Relaxed structures from a DFT study of 1,4-di-tert-butyl-1,4-diazabutadiene adsorbed on α-cristobalite SiO2(101) with 4.9 single silanols per nm²

They can include metastable forms and reference structures, such as a clean host or a free molecule. Learned potentials proposed many of the starting structures, and made any amorphous part.

A slab (C10H36N2O64Si32), relaxed in r2SCAN+rVV10 with the first 40 atoms held:
144
Lattice="12.8567 0 0 -2.0524 12.6918 0 0 0 32" pbc="T T F"
H 7.08 2.814 5
H 3.353 5.987 5
H -0.375 9.16 5
H 8.755 12.333 5
H 1.73 0.184 5.474
H 10.859 3.357 5.474
H 7.132 6.53 5.474
H 3.405 9.703 5.474
O 5.86 1.102 6.332
O 2.133 4.275 6.332
O 11.262 7.448 6.332
O 7.535 10.621 6.332
Si 6.589 2.542 6.355
Si 2.862 5.715 6.355
Si -0.866 8.888 6.355
Si 8.264 12.061 6.355
Si 2.254 0.294 6.843
O 9.267 0.518 6.773
Si 11.383 3.467 6.843
O 5.539 3.691 6.773
Si 7.656 6.64 6.843
O 1.812 6.864 6.773
Si 3.929 9.813 6.843
O 10.941 10.037 6.773
O 0 2.816 6.898
O 9.129 5.989 6.898
O 5.402 9.162 6.898
O 1.675 12.335 6.898
Si 5.232 0.017 7.345
O 2.383 1.84 7.29
Si 1.505 3.19 7.345
O 11.512 5.013 7.29
Si 10.634 6.363 7.345
O 7.785 8.186 7.29
Si 6.907 9.536 7.345
O 4.058 11.358 7.29
O 7.806 2.577 7.414
O 4.078 5.75 7.414
O 0.351 8.923 7.414
O 9.48 12.096 7.414
Si 9.1 1.718 7.85
O 10.407 2.669 7.865
Si 5.379 4.893 7.851
O 6.68 5.85 7.863
Si 1.65 8.063 7.858
O 2.953 9.018 7.864
Si 10.78 11.242 7.858
O -0.77 12.19 7.863
O 5.256 0.648 8.826
O 1.56 3.815 8.828
O 10.653 6.999 8.827
O 6.93 10.165 8.829
O 8.85 1.147 9.339
O 5.197 4.323 9.35
O 1.452 7.501 9.363
O 10.583 10.719 9.377
O 0.064 2.139 10.188
O 9.193 5.323 10.232
O 5.445 8.51 10.238
O 1.765 11.656 10.245
Si 4.586 0.393 10.265
Si 0.873 3.541 10.257
Si 9.986 6.736 10.267
Si 6.247 9.918 10.264
O 3.556 1.591 10.59
O -0.145 4.761 10.555
O 8.977 7.949 10.614
O 5.236 11.13 10.596
Si 9.36 1.334 10.863
Si 5.654 4.535 10.889
Si 1.898 7.685 10.912
Si 11.029 10.922 10.922
O 10.83 0.7 11.013
O 7.124 3.929 11.154
O 3.38 7.098 11.161
O -0.353 10.319 11.168
O 9.49 2.896 11.259
O 5.764 6.101 11.272
O 1.986 9.245 11.321
O 5.746 0.424 11.39
Si 12.339 1.174 11.364
O 2.011 3.532 11.408
Si 8.677 4.285 11.375
O 11.146 6.729 11.394
Si 4.928 7.476 11.381
O 7.398 9.919 11.402
Si 1.203 10.654 11.397
O -1.735 12.472 11.381
Si -0.395 5.843 11.731
Si 5.008 12.247 11.749
O 8.334 0.547 11.84
Si 3.363 2.705 11.756
O 4.589 3.758 11.817
O 0.859 6.862 11.845
Si 8.733 9.075 11.754
O 9.982 10.095 11.845
O 12.454 2.02 12.729
O 8.925 4.975 12.834
O 5.158 8.169 12.845
O 1.422 11.37 12.848
H -0.561 4.077 13.072
O -0.73 5.035 13.107
H 3.069 1.045 13.221
O 3.255 1.99 13.204
H 9.836 4.93 13.158
H 6.068 8.136 13.172
O 8.407 8.35 13.179
H 2.337 11.413 13.162
O 4.663 11.511 13.162
H 8.739 7.453 13.297
H 4.972 10.605 13.272
H -0.159 1.6 13.642
H 2.598 4.922 13.656
H -1.295 11.6 13.799
H 9.15 12.41 13.78
H 1.224 3.419 14.427
H 2.993 6.483 14.356
C 2.45 5.553 14.535
H 1.387 5.789 14.609
H 4.569 3.809 14.827
C -1.412 11.421 14.868
C 9.106 12.321 14.866
H 11.043 10.415 15.006
N 0.212 1.084 15.085
H 8.685 11.342 15.104
H 10.484 0.399 15.246
H -0.424 11.475 15.328
C 1.493 3.07 15.427
H 5.029 5.418 15.418
C 10.499 12.455 15.488
C 4.448 4.522 15.645
C 2.97 4.899 15.813
C 0.922 1.799 15.865
N 2.295 3.663 16.214
H 4.834 4.071 16.56
H 3.383 6.777 16.804
H 1.171 1.507 16.888
C 2.814 5.865 16.991
C 10.416 12.256 16.998
H 1.765 6.133 17.13
H 9.944 11.295 17.204
H 11.867 0.346 17.467
H -1.457 12.242 17.469
H 3.176 5.401 17.909

A slab (C10H36N2O64Si32), relaxed in r2SCAN+rVV10 with the first 40 atoms held:
144
Lattice="12.8567 0 0 -2.0524 12.6918 0 0 0 32" pbc="T T F"
H 7.08 2.814 5
H 3.353 5.987 5
H -0.375 9.16 5
H 8.755 12.333 5
H 1.73 0.184 5.474
H 10.859 3.357 5.474
H 7.132 6.53 5.474
H 3.405 9.703 5.474
O 5.86 1.102 6.332
O 2.133 4.275 6.332
O 11.262 7.448 6.332
O 7.535 10.621 6.332
Si 6.589 2.542 6.355
Si 2.862 5.715 6.355
Si -0.866 8.888 6.355
Si 8.264 12.061 6.355
Si 2.254 0.294 6.843
O 9.267 0.518 6.773
Si 11.383 3.467 6.843
O 5.539 3.691 6.773
Si 7.656 6.64 6.843
O 1.812 6.864 6.773
Si 3.929 9.813 6.843
O 10.941 10.037 6.773
O 0 2.816 6.898
O 9.129 5.989 6.898
O 5.402 9.162 6.898
O 1.675 12.335 6.898
Si 5.232 0.017 7.345
O 2.383 1.84 7.29
Si 1.505 3.19 7.345
O 11.512 5.013 7.29
Si 10.634 6.363 7.345
O 7.785 8.186 7.29
Si 6.907 9.536 7.345
O 4.058 11.358 7.29
O 7.806 2.577 7.414
O 4.078 5.75 7.414
O 0.351 8.923 7.414
O 9.48 12.096 7.414
Si 9.105 1.717 7.85
O 10.406 2.675 7.864
Si 5.378 4.892 7.851
O 6.679 5.848 7.864
Si 1.653 8.065 7.856
O 2.952 9.023 7.863
Si 10.78 11.239 7.854
O -0.774 12.194 7.863
O 5.25 0.661 8.823
O 1.537 3.836 8.821
O 10.62 7.006 8.828
O 6.913 10.196 8.811
O 8.913 1.117 9.337
O 5.189 4.307 9.346
O 1.485 7.497 9.362
O 10.598 10.682 9.36
O 0.034 2.198 10.217
O 5.464 8.542 10.248
O 1.737 11.701 10.249
Si 4.571 0.429 10.262
Si 0.84 3.603 10.25
O 9.156 5.401 10.294
Si 9.959 6.809 10.289
Si 6.242 9.964 10.254
O 3.548 1.636 10.586
O -0.168 4.822 10.564
O 8.979 8.04 10.642
O 5.216 11.172 10.579
Si 9.379 1.361 10.869
Si 5.652 4.532 10.882
Si 1.94 7.713 10.905
Si 11.058 10.917 10.896
O 10.849 0.755 11.143
O 9.502 2.936 11.184
O 7.114 3.911 11.155
O 5.775 6.102 11.231
O 3.415 7.131 11.194
O -0.333 10.303 11.171
O 2.03 9.28 11.281
O -1.667 12.488 11.256
O 5.724 0.46 11.398
Si 12.39 1.161 11.364
O 1.985 3.606 11.395
Si 8.663 4.301 11.383
O 11.149 6.804 11.389
Si 4.974 7.493 11.391
O 7.406 10.015 11.365
Si 1.218 10.667 11.393
Si 3.319 2.755 11.736
Si -0.396 5.925 11.73
Si 4.998 12.288 11.735
O 8.32 0.595 11.826
O 4.579 3.763 11.822
O 0.882 6.914 11.836
Si 8.721 9.165 11.793
O 10.002 10.164 11.857
O -0.244 1.869 12.82
O 8.876 4.873 12.884
O 5.261 8.153 12.853
O 1.463 11.354 12.855
O -0.724 5.166 13.135
H 6.192 8.172 13.13
H 0.66 1.83 13.162
O 2.997 2.025 13.159
H -0.46 4.24 13.207
H 9.785 5.036 13.17
O 8.345 8.529 13.214
H 2.38 11.33 13.165
O 4.651 11.561 13.152
H 3.339 1.133 13.281
H 5.078 10.717 13.336
H -1.213 8.686 13.42
H 6.452 5.102 13.871
H 9.019 8.289 13.949
H -0.39 7.436 14.375
C -0.746 8.467 14.381
H 0.112 9.132 14.501
H 7.825 3.103 14.602
H 5.022 4.411 14.633
H 10.2 10.412 14.595
H 7.77 6.562 14.696
C 5.894 5.043 14.807
H 5.538 6.044 15.063
N 9.925 7.89 15.211
H 6.37 2.397 15.329
C 7.23 3.045 15.514
C 11.121 8.683 15.531
C 10.661 10.145 15.547
C 8.306 6.195 15.575
H -1.337 10.798 15.71
C 6.745 4.442 15.924
C 9.523 6.92 15.934
H 7.84 2.606 16.304
N 7.953 5.196 16.274
H 9.936 10.315 16.345
H 10.036 6.581 16.836
H -0.715 7.292 16.863
C -1.079 8.321 16.858
H -0.221 8.975 17.019
H 5.047 3.716 17.05
C 5.925 4.344 17.214
H 5.588 5.333 17.53
H 11.092 8.454 17.698
H 6.527 3.913 18.014

A slab (C10H36N2O64Si32), relaxed in r2SCAN+rVV10 with the first 40 atoms held:
144
Lattice="12.8567 0 0 -2.0524 12.6918 0 0 0 32" pbc="T T F"
H 7.08 2.814 5
H 3.353 5.987 5
H -0.375 9.16 5
H 8.755 12.333 5
H 1.73 0.184 5.474
H 10.859 3.357 5.474
H 7.132 6.53 5.474
H 3.405 9.703 5.474
O 5.86 1.102 6.332
O 2.133 4.275 6.332
O 11.262 7.448 6.332
O 7.535 10.621 6.332
Si 6.589 2.542 6.355
Si 2.862 5.715 6.355
Si -0.866 8.888 6.355
Si 8.264 12.061 6.355
Si 2.254 0.294 6.843
O 9.267 0.518 6.773
Si 11.383 3.467 6.843
O 5.539 3.691 6.773
Si 7.656 6.64 6.843
O 1.812 6.864 6.773
Si 3.929 9.813 6.843
O 10.941 10.037 6.773
O 0 2.816 6.898
O 9.129 5.989 6.898
O 5.402 9.162 6.898
O 1.675 12.335 6.898
Si 5.232 0.017 7.345
O 2.383 1.84 7.29
Si 1.505 3.19 7.345
O 11.512 5.013 7.29
Si 10.634 6.363 7.345
O 7.785 8.186 7.29
Si 6.907 9.536 7.345
O 4.058 11.358 7.29
O 7.806 2.577 7.414
O 4.078 5.75 7.414
O 0.351 8.923 7.414
O 9.48 12.096 7.414
Si 10.775 11.238 7.85
Si 9.106 1.72 7.851
O 10.408 2.677 7.863
Si 5.377 4.891 7.857
O 6.681 5.845 7.864
Si 1.65 8.069 7.857
O 2.957 9.016 7.864
O -0.775 12.188 7.865
O 5.292 0.647 8.825
O 1.526 3.824 8.828
O 10.66 6.994 8.828
O 6.925 10.166 8.828
O 10.525 10.667 9.339
O 8.925 1.151 9.351
O 5.181 4.33 9.363
O 1.45 7.541 9.374
O 0.068 2.146 10.232
O 9.178 5.335 10.232
O 1.752 11.655 10.176
Si 4.606 0.369 10.254
Si 0.86 3.56 10.268
Si 9.978 6.744 10.262
O 5.493 8.486 10.258
Si 6.264 9.915 10.272
O 3.583 1.585 10.553
O -0.149 4.772 10.618
O 8.965 7.954 10.596
O 5.236 11.113 10.606
Si 9.384 1.363 10.889
Si 5.631 4.515 10.91
Si 1.902 7.742 10.918
Si 11.041 10.851 10.861
O -0.343 10.221 11.002
O 10.854 0.754 11.15
O 7.113 3.926 11.157
O 3.375 7.133 11.157
O 9.497 2.93 11.272
O 5.719 6.074 11.325
Si 1.17 10.688 11.348
O -1.688 12.412 11.263
O 5.742 0.368 11.406
Si 12.407 1.109 11.375
O 2.019 3.55 11.398
Si 8.661 4.303 11.377
O 11.129 6.744 11.4
Si 4.927 7.478 11.401
O 2 9.292 11.374
O 7.43 9.942 11.392
Si 3.339 2.669 11.729
O 8.322 0.589 11.821
O 4.592 3.691 11.842
Si -0.395 5.899 11.755
O 0.855 6.92 11.846
Si 8.742 9.071 11.75
O 10.02 10.059 11.84
Si 5.039 12.234 11.766
O 1.299 11.536 12.711
O -0.206 1.798 12.835
O 8.888 5.003 12.838
O 5.125 8.187 12.858
H 3.203 0.908 13.08
O 3.025 1.865 13.111
H 0.702 1.749 13.165
H 9.793 4.96 13.176
O -0.723 5.178 13.181
H 6.034 8.235 13.185
O 8.407 8.334 13.164
H 4.721 10.582 13.233
O 4.92 11.525 13.217
H -0.392 4.28 13.301
H 8.697 7.419 13.259
H 1.498 11.099 13.624
H 5.711 2.005 13.744
H -0.059 9.246 13.681
H 2.295 8.39 13.991
H 7.007 3.036 14.326
H 5.059 0.08 14.402
H 7.194 1.28 14.399
C 6.48 2.098 14.512
C -0.223 9.226 14.76
H -0.698 8.275 15.007
H -0.909 10.035 15.019
C 2.074 8.27 15.051
N 1.705 10.633 15.114
H 1.634 7.283 15.202
H 4.043 3.078 15.316
C 4.87 0.012 15.477
C 1.1 9.356 15.524
H 3.014 8.327 15.604
H 5.314 4.198 15.844
C 5.891 2.117 15.921
C 2.158 11.486 15.945
C 4.844 3.232 16.041
N 5.212 0.884 16.335
H 7.506 3.293 16.75
H 7.748 1.544 16.883
C 7.007 2.343 16.945
H 4.415 3.247 17.044
C 0.85 9.232 17.022
H 2.101 11.363 17.029
H 0.374 8.272 17.224
H 0.184 10.019 17.382
H 1.777 9.268 17.597
H 6.597 2.355 17.955

A slab (C10H36N2O64Si32), relaxed in r2SCAN+rVV10 with the first 40 atoms held:
144
Lattice="12.8567 0 0 -2.0524 12.6918 0 0 0 32" pbc="T T F"
H 7.08 2.814 5
H 3.353 5.987 5
H -0.375 9.16 5
H 8.755 12.333 5
H 1.73 0.184 5.474
H 10.859 3.357 5.474
H 7.132 6.53 5.474
H 3.405 9.703 5.474
O 5.86 1.102 6.332
O 2.133 4.275 6.332
O 11.262 7.448 6.332
O 7.535 10.621 6.332
Si 6.589 2.542 6.355
Si 2.862 5.715 6.355
Si -0.866 8.888 6.355
Si 8.264 12.061 6.355
Si 2.254 0.294 6.843
O 9.267 0.518 6.773
Si 11.383 3.467 6.843
O 5.539 3.691 6.773
Si 7.656 6.64 6.843
O 1.812 6.864 6.773
Si 3.929 9.813 6.843
O 10.941 10.037 6.773
O 0 2.816 6.898
O 9.129 5.989 6.898
O 5.402 9.162 6.898
O 1.675 12.335 6.898
Si 5.232 0.017 7.345
O 2.383 1.84 7.29
Si 1.505 3.19 7.345
O 11.512 5.013 7.29
Si 10.634 6.363 7.345
O 7.785 8.186 7.29
Si 6.907 9.536 7.345
O 4.058 11.358 7.29
O 7.806 2.577 7.414
O 4.078 5.75 7.414
O 0.351 8.923 7.414
O 9.48 12.096 7.414
Si 9.1 1.718 7.85
O 10.407 2.669 7.865
Si 5.379 4.893 7.851
O 6.68 5.849 7.863
Si 1.65 8.064 7.857
O 2.954 9.018 7.864
Si 10.78 11.242 7.857
O -0.771 12.19 7.864
O 5.253 0.647 8.827
O 1.563 3.817 8.826
O 10.656 6.996 8.829
O 6.933 10.166 8.829
O 8.85 1.147 9.339
O 5.195 4.324 9.351
O 1.452 7.502 9.362
O 10.581 10.71 9.373
O 0.076 2.132 10.181
O 9.203 5.312 10.231
O 5.456 8.501 10.232
Si 4.59 0.391 10.27
Si 0.88 3.537 10.257
Si 9.993 6.727 10.27
Si 6.253 9.911 10.263
O 1.77 11.653 10.252
O 3.56 1.587 10.603
O -0.142 4.753 10.559
O 8.981 7.936 10.622
O 5.238 11.119 10.599
Si 9.367 1.327 10.861
Si 5.658 4.531 10.889
Si 1.906 7.684 10.909
Si 11.034 10.909 10.916
O 10.839 0.695 11.001
O 7.129 3.921 11.143
O 3.387 7.093 11.15
O -0.348 10.303 11.155
O 9.495 2.887 11.266
O 5.771 6.096 11.277
O 1.996 9.242 11.323
O 5.756 0.419 11.39
Si 12.351 1.162 11.351
O 2.017 3.534 11.408
Si 8.681 4.276 11.373
O 11.151 6.717 11.399
Si 4.934 7.47 11.377
O 7.405 9.912 11.4
Si 1.204 10.647 11.398
O -1.726 12.459 11.372
Si -0.385 5.839 11.733
O 8.346 0.534 11.839
Si 3.366 2.706 11.765
O 4.599 3.751 11.82
O 0.868 6.861 11.843
Si 8.738 9.066 11.756
O 9.989 10.085 11.843
Si 5.015 12.239 11.75
O 12.476 2 12.72
O 8.919 4.968 12.833
O 5.156 8.172 12.837
O 1.404 11.359 12.853
H -0.526 4.08 13.089
O -0.695 5.038 13.119
H 3.042 1.054 13.23
O 3.251 1.995 13.215
H 9.824 4.915 13.169
H 6.061 8.13 13.177
O 8.413 8.35 13.185
H 2.314 11.41 13.176
O 4.675 11.504 13.165
H 8.74 7.451 13.306
H 4.967 10.591 13.264
H -0.159 1.547 13.618
H 9.133 12.337 13.67
H 1.987 5.15 13.78
H -1.34 11.517 13.913
H 1.332 3.22 14.404
H 3.483 4.422 14.401
H 3.282 6.179 14.37
C 2.765 5.232 14.541
C 8.993 12.285 14.751
H 10.349 0.38 15.047
H 8.546 11.317 14.983
C -1.542 11.369 14.973
N 0.096 1.031 15.092
H 10.893 10.371 15.108
H 0.323 6.153 15.395
C 1.182 3.113 15.482
H -0.594 11.429 15.511
C 10.33 12.426 15.488
C 0.555 1.871 15.933
H 1.58 7.285 15.933
C 2.194 5.214 15.959
C 1.129 6.307 16.115
N 1.546 3.96 16.357
H 3.802 6.402 16.789
H 4.074 4.654 16.884
H 0.532 1.719 17.014
C 3.32 5.439 16.971
C 10.12 12.264 16.989
H 0.711 6.293 17.122
H 9.67 11.29 17.181
H 11.5 0.338 17.384
H -1.796 12.306 17.54
H 2.924 5.425 17.986
